Relaxed structures from a DFT study of C on O's site next to F on O's site in Ga2O3 (C2/m); on the O site with 3 Ga at a mean 1.91 Å and the O site with 3 Ga at a mean 1.87 Å

They can include metastable forms, forms that only their symmetry keeps from distorting, and reference structures, such as a clean host or a free molecule. Many lattices were held, and may come from another functional. Learned potentials proposed many of the starting structures, and made any amorphous part.

A supercell with the defect (1 C, 1 F, 68 Ga and 100 O atoms, net moment 1 μB), relaxed in HSE06:
170
Lattice="-3.3507 -4.5598 -11.2842 -1.3888 -12.1593 5.641 -10.8679 6.0797 -5.6454" pbc="T T T"
Ga -13.518 1.514 -15.263
O -13.078 -4.568 -13.494
O -13.086 -1.538 -13.499
O -13.072 1.517 -13.492
Ga -10.187 -3.075 -12.954
Ga -10.142 -0.014 -12.945
O -9.186 -4.585 -12.652
O -9.166 -1.585 -12.68
Ga -13.418 -6.085 -12.335
Ga -13.421 -3.047 -12.337
Ga -13.4 -0.009 -12.344
Ga -7.324 -1.628 -12.194
O -11.523 -6.084 -11.65
O -11.525 -3.057 -11.658
O -11.539 -0.043 -11.652
O -5.383 -4.57 -11.641
O -13.584 -7.588 -10.938
O -7.439 -6.088 -10.914
O -13.585 -4.561 -10.93
O -7.443 -3.092 -10.874
O -13.585 -1.537 -10.931
Ga -11.691 -1.512 -10.257
Ga -11.675 1.523 -10.27
Ga -11.719 -10.628 -10.184
Ga -11.689 -7.59 -10.234
Ga -5.543 -6.086 -10.233
Ga -11.693 -4.553 -10.247
Ga -5.531 -3.063 -10.215
O -9.769 -7.593 -9.9
O -3.634 -6.084 -9.92
O -9.782 -4.56 -9.911
O -9.775 -1.525 -9.924
O -9.748 1.522 -9.949
O -9.771 -10.616 -9.841
Ga -8.755 -9.09 -9.584
Ga -8.784 -6.07 -9.619
Ga -8.807 -3.045 -9.597
Ga -8.778 -0.01 -9.641
O -12.069 -12.195 -9.092
O -12.072 -9.077 -9.086
O -5.871 -7.6 -9.083
O -12.042 -6.06 -9.086
O -5.872 -4.572 -9.066
O -12.03 -3.028 -9.09
O -5.861 -1.54 -9.068
O -12.019 0.01 -9.091
O -12.014 3.035 -9.088
F -8.187 -12.322 -8.017
O -8.178 -8.996 -7.85
O -8.296 -6.019 -7.853
O -8.323 0.01 -7.862
O -8.318 -3.017 -7.839
Ga -5.449 -10.645 -7.321
Ga -11.52 -9.112 -7.299
Ga -5.448 -7.6 -7.302
Ga -11.574 -6.047 -7.314
Ga -5.425 -4.563 -7.29
Ga -11.569 -3.019 -7.317
Ga -5.424 -1.523 -7.292
Ga -11.566 0.009 -7.32
Ga -11.57 3.042 -7.314
O -4.467 -12.164 -7.022
C -10.466 -10.657 -7.039
O -4.472 -9.13 -7.012
O -10.561 -7.532 -7.026
O -4.447 -6.087 -7.006
O -10.577 -4.53 -7.022
O -4.44 -3.042 -7.001
O -10.576 -1.506 -7.023
O -10.576 1.525 -7.029
O -10.577 4.558 -7.024
Ga -8.657 -7.514 -6.691
Ga -8.667 -4.524 -6.678
Ga -2.525 -3.035 -6.697
Ga -8.664 -1.5 -6.688
Ga -8.67 1.524 -6.699
Ga -8.652 -10.436 -6.593
O -6.788 -13.702 -6.024
O -6.825 -10.668 -6.047
O -12.924 -9.078 -6.007
O -6.759 -7.559 -5.978
O -12.915 -6.056 -6.014
O -6.766 -4.537 -5.994
O -6.77 -1.509 -6.001
O -6.782 1.524 -6.008
O -8.794 -12.274 -5.258
O -8.823 -6.042 -5.274
O -2.697 -4.556 -5.283
O -8.827 -3.028 -5.275
O -2.714 -1.498 -5.277
O -8.831 -0.001 -5.288
O -8.847 3.029 -5.294
O -8.783 -9.019 -5.208
Ga -6.945 -12.179 -4.59
Ga -13.077 -7.601 -4.609
Ga -6.926 -6.051 -4.589
Ga -6.935 -3.033 -4.588
Ga -6.938 -0.002 -4.599
Ga -6.976 3.03 -4.592
Ga -6.929 -9.07 -4.544
O -5.017 -15.203 -4.278
O -5.038 -12.158 -4.288
O -5.035 -9.117 -4.271
O -11.163 -7.587 -4.275
O -5.019 -6.063 -4.254
O -11.16 -4.558 -4.277
O -5.025 -3.032 -4.26
O -11.155 -1.522 -4.279
O -5.028 0.009 -4.253
O -11.163 1.506 -4.28
Ga -4.041 -13.676 -3.984
Ga -4.049 -10.642 -3.986
Ga -10.184 -9.103 -3.974
Ga -4.043 -7.592 -3.989
Ga -10.17 -6.074 -3.982
Ga -4.024 -4.546 -3.983
Ga -10.17 -3.042 -3.983
Ga -4.04 -1.513 -3.975
Ga -10.166 -0.005 -3.987
Ga -10.179 3.03 -3.988
O -7.274 -10.633 -3.448
O -7.264 -7.558 -3.411
O -7.275 -4.548 -3.422
O -7.284 -1.518 -3.435
O -7.303 1.502 -3.441
O -3.608 -13.664 -2.209
O -3.6 -10.639 -2.211
O -9.708 -9.112 -2.208
O -3.589 -7.599 -2.216
O -9.71 -6.079 -2.208
O -3.578 -4.556 -2.205
O -9.716 -3.041 -2.211
O -3.574 -1.534 -2.203
O -3.581 1.506 -2.173
Ga -6.833 -10.633 -1.663
Ga -6.832 -1.535 -1.66
Ga -6.832 -7.585 -1.644
Ga -6.827 -4.561 -1.646
O -5.846 -12.148 -1.369
O -5.846 -9.111 -1.364
O -11.965 -4.567 -1.382
O -5.835 -3.045 -1.363
O -5.835 -6.076 -1.327
Ga -3.924 -9.123 -1.066
Ga -3.914 -6.073 -1.066
Ga -3.937 -12.156 -1.041
Ga -10.055 -7.594 -1.046
Ga -10.051 -4.56 -1.048
Ga -3.926 -3.047 -1.039
Ga -3.924 -0.037 -1.039
O -2.042 -9.11 -0.375
O -2.037 -6.084 -0.372
O -8.168 -4.562 -0.356
O -2.035 -3.045 -0.365
O -8.162 -7.593 -0.347
O -4.089 -7.599 0.336
O -4.101 -10.623 0.37
O -10.225 -6.081 0.358
O -4.092 -4.562 0.369
Ga -2.204 -10.644 1.04
Ga -2.189 -7.607 1.036
Ga -2.204 -4.564 1.045
O -6.438 -9.134 1.389
Ga -5.493 -7.603 1.501
Ga -5.419 -10.64 1.691
O -2.551 -12.16 2.203
O -2.537 -9.122 2.194
O -2.563 -6.096 2.193
Ga -2.088 -12.164 3.976
Ga -2.09 -9.134 3.971
